Relaxed structures from a DFT study of HCOO adsorbed on Mo(321)

They can include metastable forms and reference structures, such as a clean host or a free molecule. Learned potentials proposed many of the starting structures, and made any amorphous part.

A slab (CHMo66O2), relaxed in rev-vdW-DF2 with the first 30 atoms held:
70
Lattice="9.9571 0 0 -1.9914 11.1768 0 0 0 25" pbc="T T F"
Mo 0 0 6
Mo 7.966 1.863 6
Mo 5.974 3.726 6
Mo 3.983 5.588 6
Mo 1.991 7.451 6
Mo 0 9.314 6
Mo 2.987 0.532 6.841
Mo 0.996 2.395 6.841
Mo 8.961 4.258 6.841
Mo 6.97 6.121 6.841
Mo 4.978 7.983 6.841
Mo 2.987 9.846 6.841
Mo 5.974 1.065 7.683
Mo 3.983 2.927 7.683
Mo 1.991 4.79 7.683
Mo 0 6.653 7.683
Mo 7.966 8.516 7.683
Mo 5.974 10.379 7.683
Mo 8.961 1.597 8.525
Mo 6.97 3.46 8.525
Mo 4.978 5.322 8.525
Mo 2.987 7.185 8.525
Mo 0.996 9.048 8.525
Mo -0.996 10.911 8.525
Mo 3.983 0.266 9.366
Mo 1.991 2.129 9.366
Mo 0 3.992 9.366
Mo 7.966 5.854 9.366
Mo 5.974 7.717 9.366
Mo 3.983 9.58 9.366
Mo 6.991 0.789 10.214
Mo 5 2.663 10.209
Mo 3.011 4.521 10.218
Mo 1.021 6.383 10.216
Mo -0.972 8.243 10.217
Mo 6.984 10.103 10.221
Mo 0.04 1.297 11.072
Mo 8.007 3.158 11.069
Mo 6.015 5.03 11.067
Mo 4.03 6.899 11.072
Mo 2.037 8.759 11.069
Mo 0.034 10.614 11.065
Mo 2.996 11.173 11.838
Mo 3.022 1.846 11.898
Mo 1.032 3.706 11.902
Mo -0.956 5.567 11.901
Mo 7.004 7.44 11.904
Mo 5.002 9.314 11.92
Mo 7.965 0.489 12.792
Mo 5.996 2.356 12.759
Mo 4.009 4.24 12.769
Mo 2.029 6.106 12.769
Mo 0.037 7.963 12.77
Mo 7.979 9.816 12.787
Mo 0.956 1.089 13.477
Mo 8.927 2.937 13.476
Mo 6.942 4.803 13.472
Mo 4.973 6.692 13.482
Mo 2.998 8.577 13.475
Mo 0.986 10.405 13.459
Mo 3.975 1.564 14.203
Mo 1.96 3.441 14.217
Mo -0.008 5.282 14.219
Mo 7.965 7.142 14.223
Mo 6.028 8.976 14.341
Mo 3.971 10.928 14.317
O 5.948 9.426 16.387
O 4.284 10.935 16.387
C 5.185 10.255 16.968
H 5.31 10.393 18.055

A slab (CHMo66O2), relaxed in rev-vdW-DF2 with the first 30 atoms held:
70
Lattice="9.9571 0 0 -1.9914 11.1768 0 0 0 25" pbc="T T F"
Mo 0 0 6
Mo 7.966 1.863 6
Mo 5.974 3.726 6
Mo 3.983 5.588 6
Mo 1.991 7.451 6
Mo 0 9.314 6
Mo 2.987 0.532 6.841
Mo 0.996 2.395 6.841
Mo 8.961 4.258 6.841
Mo 6.97 6.121 6.841
Mo 4.978 7.983 6.841
Mo 2.987 9.846 6.841
Mo 5.974 1.065 7.683
Mo 3.983 2.927 7.683
Mo 1.991 4.79 7.683
Mo 0 6.653 7.683
Mo 7.966 8.516 7.683
Mo 5.974 10.379 7.683
Mo 8.961 1.597 8.525
Mo 6.97 3.46 8.525
Mo 4.978 5.322 8.525
Mo 2.987 7.185 8.525
Mo 0.996 9.048 8.525
Mo -0.996 10.911 8.525
Mo 3.983 0.266 9.366
Mo 1.991 2.129 9.366
Mo 0 3.992 9.366
Mo 7.966 5.854 9.366
Mo 5.974 7.717 9.366
Mo 3.983 9.58 9.366
Mo 6.984 0.793 10.209
Mo 4.996 2.653 10.215
Mo 3.004 4.507 10.226
Mo 1.02 6.384 10.219
Mo -0.97 8.249 10.21
Mo 6.99 10.107 10.216
Mo 0.023 1.314 11.021
Mo 8.008 3.175 11.062
Mo 6.014 5.032 11.066
Mo 4.014 6.89 11.071
Mo 2.024 8.769 11.081
Mo 0.042 10.636 11.102
Mo 3.017 1.843 11.938
Mo 1.01 3.705 11.889
Mo -0.944 5.585 11.904
Mo 7.012 7.42 11.895
Mo 5.012 9.284 11.901
Mo 3.026 11.15 11.902
Mo 8.002 0.521 12.745
Mo 7.966 9.817 12.717
Mo 6.039 2.387 12.762
Mo 3.985 4.232 12.781
Mo 2.024 6.088 12.781
Mo 0.028 7.998 12.784
Mo 0.911 1.107 13.521
Mo 8.951 2.985 13.465
Mo 6.937 4.84 13.489
Mo 4.95 6.648 13.477
Mo 2.961 8.563 13.495
Mo 0.989 10.401 13.587
Mo 4.139 1.561 14.226
Mo 0.024 5.293 14.234
Mo 7.941 7.167 14.214
Mo 5.962 9.006 14.199
Mo 4.009 10.909 14.233
Mo 1.971 3.462 14.326
O 1.787 0.131 15.215
C 1.663 1.41 15.684
O 2.809 2.173 15.822
H 0.974 1.497 16.533

A slab (CHMo66O2), relaxed in rev-vdW-DF2 with the first 30 atoms held:
70
Lattice="9.9571 0 0 -1.9914 11.1768 0 0 0 25" pbc="T T F"
Mo 0 0 6
Mo 7.966 1.863 6
Mo 5.974 3.726 6
Mo 3.983 5.588 6
Mo 1.991 7.451 6
Mo 0 9.314 6
Mo 2.987 0.532 6.841
Mo 0.996 2.395 6.841
Mo 8.961 4.258 6.841
Mo 6.97 6.121 6.841
Mo 4.978 7.983 6.841
Mo 2.987 9.846 6.841
Mo 5.974 1.065 7.683
Mo 3.983 2.927 7.683
Mo 1.991 4.79 7.683
Mo 0 6.653 7.683
Mo 7.966 8.516 7.683
Mo 5.974 10.379 7.683
Mo 8.961 1.597 8.525
Mo 6.97 3.46 8.525
Mo 4.978 5.322 8.525
Mo 2.987 7.185 8.525
Mo 0.996 9.048 8.525
Mo -0.996 10.911 8.525
Mo 3.983 0.266 9.366
Mo 1.991 2.129 9.366
Mo 0 3.992 9.366
Mo 7.966 5.854 9.366
Mo 5.974 7.717 9.366
Mo 3.983 9.58 9.366
Mo 6.987 0.803 10.216
Mo 5.001 2.658 10.219
Mo 3.01 4.517 10.218
Mo 1.024 6.378 10.212
Mo -0.989 8.242 10.206
Mo 6.979 10.107 10.188
Mo 0.041 1.301 11.076
Mo 8.004 3.17 11.063
Mo 6.021 5.032 11.071
Mo 4.033 6.897 11.081
Mo 2.034 8.758 11.072
Mo 0.044 10.614 11.075
Mo 3.021 1.816 11.922
Mo 1.043 3.702 11.9
Mo -0.963 5.55 11.894
Mo 6.986 7.448 11.938
Mo 5.002 9.323 11.875
Mo 3.021 11.157 11.904
Mo 7.964 0.519 12.738
Mo 0.032 7.901 12.743
Mo 7.98 9.836 12.713
Mo 5.987 2.389 12.783
Mo 4.02 4.252 12.771
Mo 2.022 6.096 12.776
Mo 0.95 1.128 13.537
Mo 8.934 2.937 13.487
Mo 6.959 4.814 13.487
Mo 4.954 6.661 13.471
Mo 2.986 8.552 13.486
Mo 0.935 10.323 13.531
Mo 3.967 1.566 14.213
Mo 1.99 3.432 14.221
Mo -0.013 5.284 14.227
Mo 3.979 10.894 14.234
Mo 8.047 7.183 14.257
Mo 6.031 9.171 14.339
O -1.168 10.473 14.645
C 7.695 10.009 15.455
O 7.648 8.652 15.713
H 7.612 10.62 16.367
